Relaxed structures: Sr2P

Films of Sr2P were cut with (001) or (110) faces. Each has the bulk's composition, and bare surfaces. The in-plane lattice was held at the bulk's, and all atoms relaxed.

Sr2P (Fd-3m), relaxed in PBEsol:
{"group": "Fd-3m", "origin": 2, "cell": {"a": 12.453}, "sites": [["P", "16c", 0, 0, 0], ["Sr", "32e", 0.011, 0.011, 0.239]]}

The (001) surface of Sr2P (Fd-3m), 12.5 Å film, relaxed in r2SCAN:
24
Lattice="8.9439 0 0 0 8.9439 0 0 0 22.6154" pbc="T T F"
Sr 4.472 2.522 6.518
Sr 4.472 6.422 6.518
P 2.286 4.472 6.632
P 6.658 4.472 6.632
Sr 0 2.529 6.747
Sr 0 6.415 6.747
Sr 2.025 4.472 9.625
Sr 6.919 4.472 9.625
P 0 2.243 9.742
P 0 6.701 9.742
Sr 2.004 0 9.862
Sr 6.94 0 9.862
Sr 0 2.004 12.753
Sr 0 6.94 12.753
P 2.243 0 12.874
P 6.701 0 12.874
Sr 4.472 2.025 12.99
Sr 4.472 6.919 12.99
Sr 2.529 0 15.868
Sr 6.415 0 15.868
P 4.472 2.286 15.983
P 4.472 6.658 15.983
Sr 2.522 4.472 16.097
Sr 6.422 4.472 16.097

The (001) surface of Sr2P (Fd-3m), 12.5 Å film, relaxed in PBEsol:
24
Lattice="8.8055 0 0 0 8.8055 0 0 0 22.6154" pbc="T T F"
Sr 4.403 2.461 6.614
Sr 4.403 6.344 6.614
P 2.25 4.403 6.697
P 6.556 4.403 6.697
Sr 0 2.473 6.808
Sr 0 6.333 6.808
Sr 2.013 4.403 9.66
Sr 6.792 4.403 9.66
P 0 2.207 9.762
P 0 6.598 9.762
Sr 1.996 0 9.875
Sr 6.81 0 9.875
Sr 0 1.996 12.741
Sr 0 6.81 12.741
P 2.207 0 12.853
P 6.598 0 12.853
Sr 4.403 2.013 12.955
Sr 4.403 6.792 12.955
Sr 2.473 0 15.807
Sr 6.333 0 15.807
P 4.403 2.25 15.918
P 4.403 6.556 15.918
Sr 2.461 4.403 16.001
Sr 6.344 4.403 16.001

The (110) surface of Sr2P (Fd-3m), 11.0 Å film, relaxed in r2SCAN:
30
Lattice="8.9439 0 0 0 12.6486 0 0 0 21.8061" pbc="T T F"
P 2.236 1.581 6.716
P 6.708 1.581 6.716
Sr 2.223 4.408 6.7
Sr 6.721 4.408 6.7
Sr 2.249 11.403 6.7
Sr 6.695 11.403 6.7
Sr 4.472 1.421 8.51
Sr 0 1.742 8.51
P 0 4.839 8.618
P 4.472 10.972 8.618
Sr 0 7.834 8.893
Sr 4.472 7.977 8.893
Sr 2.032 4.941 10.903
Sr 6.912 4.941 10.903
P 2.236 7.905 10.903
P 6.708 7.905 10.903
Sr 2.44 10.869 10.903
Sr 6.504 10.869 10.903
Sr 0 7.834 12.913
Sr 4.472 7.977 12.913
P 0 4.839 13.188
P 4.472 10.972 13.188
Sr 4.472 1.421 13.296
Sr 0 1.742 13.296
P 2.236 1.581 15.09
P 6.708 1.581 15.09
Sr 2.223 4.408 15.106
Sr 6.721 4.408 15.106
Sr 2.249 11.403 15.106
Sr 6.695 11.403 15.106

The (110) surface of Sr2P (Fd-3m), 11.0 Å film, relaxed in PBEsol:
30
Lattice="8.8055 0 0 0 12.4529 0 0 0 21.8061" pbc="T T F"
P 2.201 1.557 6.772
P 6.604 1.557 6.772
Sr 2.189 4.36 6.754
Sr 6.617 4.36 6.754
Sr 2.214 11.206 6.754
Sr 6.591 11.206 6.754
Sr 4.403 1.423 8.573
Sr 0 1.691 8.573
P 0 4.756 8.658
P 4.403 10.81 8.658
Sr 0 7.723 8.906
Sr 4.403 7.843 8.906
Sr 2.022 4.845 10.903
Sr 6.784 4.845 10.903
P 2.201 7.783 10.903
P 6.604 7.783 10.903
Sr 2.381 10.721 10.903
Sr 6.425 10.721 10.903
Sr 0 7.723 12.9
Sr 4.403 7.843 12.9
P 0 4.756 13.148
P 4.403 10.81 13.148
Sr 4.403 1.423 13.234
Sr 0 1.691 13.234
P 2.201 1.557 15.034
P 6.604 1.557 15.034
Sr 2.189 4.36 15.052
Sr 6.617 4.36 15.052
Sr 2.214 11.206 15.052
Sr 6.591 11.206 15.052
